Relaxed structures: C2/m MgV2O6(001) on Pna21 ZnSiN2(100)

4 cells of MgV2O6(001) on 2 of ZnSiN2(100), with [110] along [001]; the film is strained by +1.7% and −3.9% in the plane and +2.7% along its normal. The learned potential PET-MAD placed the film on the substrate, for up to three pairs of terminations. DFT then relaxed up to 6 Å on each side of the interface, with the rest of the substrate held and the rest of the film rigid, and the same atoms of each slab alone.

The interface (12 Mg, 56 N, 72 O, 28 Si, 24 V and 28 Zn atoms), relaxed in r2SCAN+rVV10:
220
Lattice="5.0186 0 0 0 12.4886 0 0 0 50.4" pbc="T T F"
N 0.488 5.348 6.931
N 0.488 11.592 6.931
N 0.771 2.506 7.241
Zn 2.351 5.465 7.167
N 0.771 8.75 7.241
Zn 2.351 11.71 7.167
Si 2.385 2.41 7.49
Si 2.385 8.655 7.49
N 3.296 3.793 7.709
N 3.296 10.037 7.709
Zn 5.017 0.754 7.759
Si 0.037 3.984 7.784
Zn 5.017 6.998 7.759
Si 0.037 10.228 7.784
N 3.017 0.945 8.051
N 3.017 7.189 8.051
N 0.461 4.049 9.535
N 0.461 10.294 9.535
Zn 2.489 3.928 9.735
Zn 2.489 10.172 9.735
N 0.776 0.621 9.816
Si 2.495 0.766 9.752
N 0.776 6.866 9.816
Si 2.495 7.011 9.752
N 3.289 5.623 10.389
N 3.289 11.867 10.389
Zn 0.011 2.342 10.514
Si 0.016 5.458 10.462
Zn 0.011 8.586 10.514
Si 0.016 11.703 10.462
N 2.993 2.179 10.65
N 2.993 8.423 10.65
N 0.476 5.296 12.144
N 0.476 11.54 12.144
Si 2.506 2.341 12.328
Zn 2.51 5.467 12.271
Si 2.506 8.585 12.328
Zn 2.51 11.712 12.271
N 0.771 2.505 12.416
N 0.771 8.749 12.416
N 3.28 3.739 12.999
N 3.28 9.984 12.999
Zn 0 0.777 13.144
Si 5.015 3.903 13.087
Zn 0 7.021 13.144
Si 5.015 10.148 13.087
N 2.985 0.948 13.271
N 2.985 7.193 13.271
N 0.476 4.071 14.759
N 0.476 10.315 14.759
Si 2.506 0.781 14.942
Zn 2.51 3.899 14.886
Si 2.506 7.025 14.942
Zn 2.51 10.143 14.886
N 0.771 0.617 15.031
N 0.771 6.862 15.031
N 3.28 5.627 15.613
N 3.28 11.871 15.613
Si 5.015 5.463 15.702
Si 5.015 11.707 15.702
Zn 0 2.345 15.758
Zn 0 8.589 15.758
N 2.985 2.174 15.885
N 2.985 8.418 15.885
N 0.476 5.296 17.373
N 0.476 11.54 17.373
Zn 2.51 5.467 17.5
Zn 2.51 11.712 17.5
Si 2.506 2.341 17.557
N 0.771 2.505 17.645
Si 2.506 8.585 17.557
N 0.771 8.749 17.645
N 3.28 3.739 18.228
N 3.28 9.984 18.228
Si 5.015 3.903 18.316
Si 5.015 10.148 18.316
Zn 0 0.777 18.373
Zn 0 7.021 18.373
N 2.985 0.948 18.5
N 2.985 7.193 18.5
N 0.473 4.027 19.991
N 0.488 10.36 19.978
Zn 2.502 3.894 20.129
Zn 2.521 10.142 20.118
Si 2.499 0.799 20.193
N 0.783 6.839 20.231
Si 2.522 7.018 20.169
N 0.757 0.675 20.267
N 3.28 5.59 20.827
Si 5.011 5.452 20.88
Zn 0.019 8.591 20.926
Si 5.015 11.747 20.916
N 3.279 11.897 20.852
Zn 4.991 2.353 21.041
N 3.023 8.432 21.029
N 2.943 2.169 21.24
N 0.49 5.253 22.528
N 0.519 11.63 22.587
N 0.88 8.772 22.745
Zn 2.487 5.488 22.823
Si 2.623 8.54 22.77
Zn 2.541 11.572 22.755
Si 2.432 2.269 22.923
N 0.704 2.493 23.09
Zn 5.004 7.097 23.384
N 3.423 9.955 23.351
Si 0.072 10.141 23.384
Si 4.916 3.986 23.495
N 3.089 7.124 23.56
Zn 4.954 0.726 23.692
N 3.227 3.601 23.692
N 2.915 0.811 23.87
O 0.842 10.383 24.872
O 4.875 4.725 24.992
O 0.607 7.416 25.373
V 2.434 0.579 25.649
O 0.777 0.82 25.871
V 3.397 3.646 25.874
V 0.653 9.098 26.048
O 1.93 4.156 26.313
V 4.797 6.109 26.314
O 3.384 1.914 26.399
O 4.157 9.358 26.528
O 3.301 6.668 26.573
O 3.053 11.853 26.601
O 4.359 4.147 27.191
O 1.657 9.162 27.405
O 0.624 6.285 27.736
Mg 4.712 1.015 27.781
Mg 3.261 10.333 27.983
Mg 1.051 4.318 28.237
Mg 2.284 7.341 28.218
O 1.15 2.27 28.721
O 4.988 11.662 28.715
O 2.704 5.351 28.887
O 3.87 8.478 28.892
O 3.503 1.438 29.504
O 2.304 10.829 29.698
O 5.003 4.515 29.942
O 1.22 7.672 29.929
V 2.07 1.969 30.127
V 0.803 11.342 30.154
V 3.48 5.052 30.321
V 4.705 8.178 30.296
O 1.31 0.474 30.865
O 2.565 3.597 30.865
O 3.82 6.719 30.865
O 0.056 9.841 30.865
O 0.516 2.566 31.554
O 1.771 5.688 31.554
O 3.026 8.81 31.554
O 4.28 11.932 31.554
V 4.688 1.089 32.179
V 0.924 4.211 32.179
V 2.179 7.333 32.179
V 3.434 10.455 32.179
O 3.202 1.69 32.601
O 4.457 4.812 32.601
O 0.693 7.935 32.601
O 1.947 11.057 32.601
O 0.447 0.771 33.633
O 1.702 3.893 33.633
O 2.956 7.016 33.633
O 4.211 10.138 33.633
Mg 2.161 1.971 34.331
Mg 3.416 5.093 34.331
Mg 4.67 8.216 34.331
Mg 0.906 11.338 34.331
O 2.614 0.049 35.026
O 3.868 3.171 35.026
O 0.104 6.293 35.026
O 1.359 9.415 35.026
O 1.117 2.253 36.059
O 2.372 5.375 36.059
O 3.626 8.497 36.059
O 4.881 11.619 36.059
V 4.648 2.851 36.478
V 0.884 5.973 36.478
V 2.139 9.095 36.478
V 3.394 12.217 36.478
O 3.803 1.372 37.104
O 0.039 4.495 37.104
O 1.293 7.617 37.104
O 2.548 10.739 37.104
O 1.754 0.342 37.793
O 3.009 3.464 37.793
O 4.263 6.586 37.793
O 0.499 9.708 37.793
V 2.18 1.983 38.432
V 3.435 5.105 38.432
V 4.69 8.227 38.432
V 0.926 11.349 38.432
O 0.678 2.528 38.865
O 1.932 5.65 38.865
O 3.187 8.772 38.865
O 4.442 11.894 38.865
O 2.99 1.686 39.86
O 4.244 4.808 39.86
O 0.481 7.93 39.86
O 1.735 11.052 39.86
Mg 4.676 2.856 40.598
Mg 0.912 5.979 40.598
Mg 2.167 9.101 40.598
Mg 3.421 12.223 40.598
O 0.026 0.925 41.377
O 1.281 4.047 41.377
O 2.536 7.169 41.377
O 3.79 10.291 41.377
O 2.35 0.061 42.282
O 3.604 3.183 42.282
O 4.859 6.305 42.282
O 1.095 9.427 42.282
V 0.902 0.606 42.771
V 2.156 3.728 42.771
V 3.411 6.85 42.771
V 4.666 9.973 42.771
O 1.297 2.259 43.474
O 2.552 5.381 43.474
O 3.807 8.503 43.474
O 0.043 11.626 43.474

The strained slab of C2/m MgV2O6(001) alone (12 Mg, 72 O and 24 V atoms), relaxed in r2SCAN+rVV10:
108
Lattice="5.0186 0 0 0 12.4886 0 0 0 32" pbc="T T F"
O 3.004 1.7 6.866
O 4.259 4.822 6.866
O 0.495 7.944 6.866
O 1.75 11.067 6.866
V 2.138 0.237 7.564
V 3.393 3.359 7.564
V 4.648 6.481 7.564
V 0.884 9.603 7.564
O 0.685 0.786 8.044
O 1.94 3.908 8.044
O 3.195 7.03 8.044
O 4.45 10.152 8.044
O 4.253 3.042 8.967
O 0.489 6.164 8.967
O 1.743 9.287 8.967
O 2.998 12.409 8.967
Mg 4.637 1.105 9.736
Mg 0.873 4.227 9.736
Mg 2.127 7.35 9.736
Mg 3.382 10.472 9.736
O 1.307 2.276 10.47
O 2.562 5.399 10.469
O 3.817 8.521 10.469
O 0.053 11.643 10.469
O 3.626 1.435 11.464
O 4.881 4.557 11.464
O 1.117 7.679 11.464
O 2.372 10.801 11.464
V 2.121 1.973 11.896
V 3.376 5.095 11.896
V 4.63 8.217 11.896
V 0.867 11.339 11.896
O 1.293 0.493 12.539
O 2.547 3.615 12.539
O 3.802 6.737 12.539
O 0.038 9.859 12.539
O 0.499 2.584 13.228
O 1.753 5.706 13.228
O 3.008 8.828 13.228
O 4.263 11.95 13.228
V 4.671 1.107 13.853
V 0.907 4.229 13.853
V 2.161 7.351 13.853
V 3.416 10.473 13.853
O 3.184 1.709 14.275
O 4.439 4.831 14.275
O 0.675 7.953 14.275
O 1.93 11.075 14.275
O 0.43 0.79 15.307
O 1.684 3.912 15.307
O 2.939 7.034 15.307
O 4.194 10.156 15.307
Mg 2.143 1.99 16.005
Mg 3.398 5.112 16.005
Mg 4.653 8.234 16.005
Mg 0.889 11.356 16.005
O 2.596 0.067 16.7
O 3.851 3.189 16.7
O 0.087 6.311 16.7
O 1.341 9.433 16.7
O 1.1 2.271 17.733
O 2.354 5.393 17.733
O 3.609 8.515 17.733
O 4.864 11.638 17.733
V 4.631 2.869 18.153
V 0.867 5.991 18.153
V 2.121 9.113 18.153
V 3.376 12.236 18.153
O 3.785 1.391 18.778
O 0.021 4.513 18.778
O 1.276 7.635 18.778
O 2.53 10.757 18.778
O 1.736 0.36 19.467
O 2.991 3.482 19.467
O 4.246 6.604 19.467
O 0.482 9.726 19.467
V 2.163 2.001 20.107
V 3.417 5.123 20.107
V 4.672 8.245 20.107
V 0.908 11.367 20.107
O 0.66 2.546 20.54
O 1.915 5.668 20.54
O 3.169 8.79 20.54
O 4.424 11.913 20.54
O 2.972 1.704 21.534
O 4.227 4.826 21.534
O 0.463 7.948 21.534
O 1.718 11.07 21.534
Mg 4.659 2.875 22.272
Mg 0.895 5.997 22.272
Mg 2.149 9.119 22.272
Mg 3.404 12.241 22.272
O 0.009 0.943 23.051
O 1.263 4.065 23.051
O 2.518 7.187 23.051
O 3.773 10.31 23.051
O 2.332 0.079 23.956
O 3.587 3.201 23.956
O 4.841 6.323 23.956
O 1.077 9.445 23.956
V 0.884 0.624 24.445
V 2.139 3.747 24.445
V 3.393 6.869 24.445
V 4.648 9.991 24.445
O 1.28 2.277 25.148
O 2.534 5.399 25.148
O 3.789 8.522 25.148
O 0.025 11.644 25.148
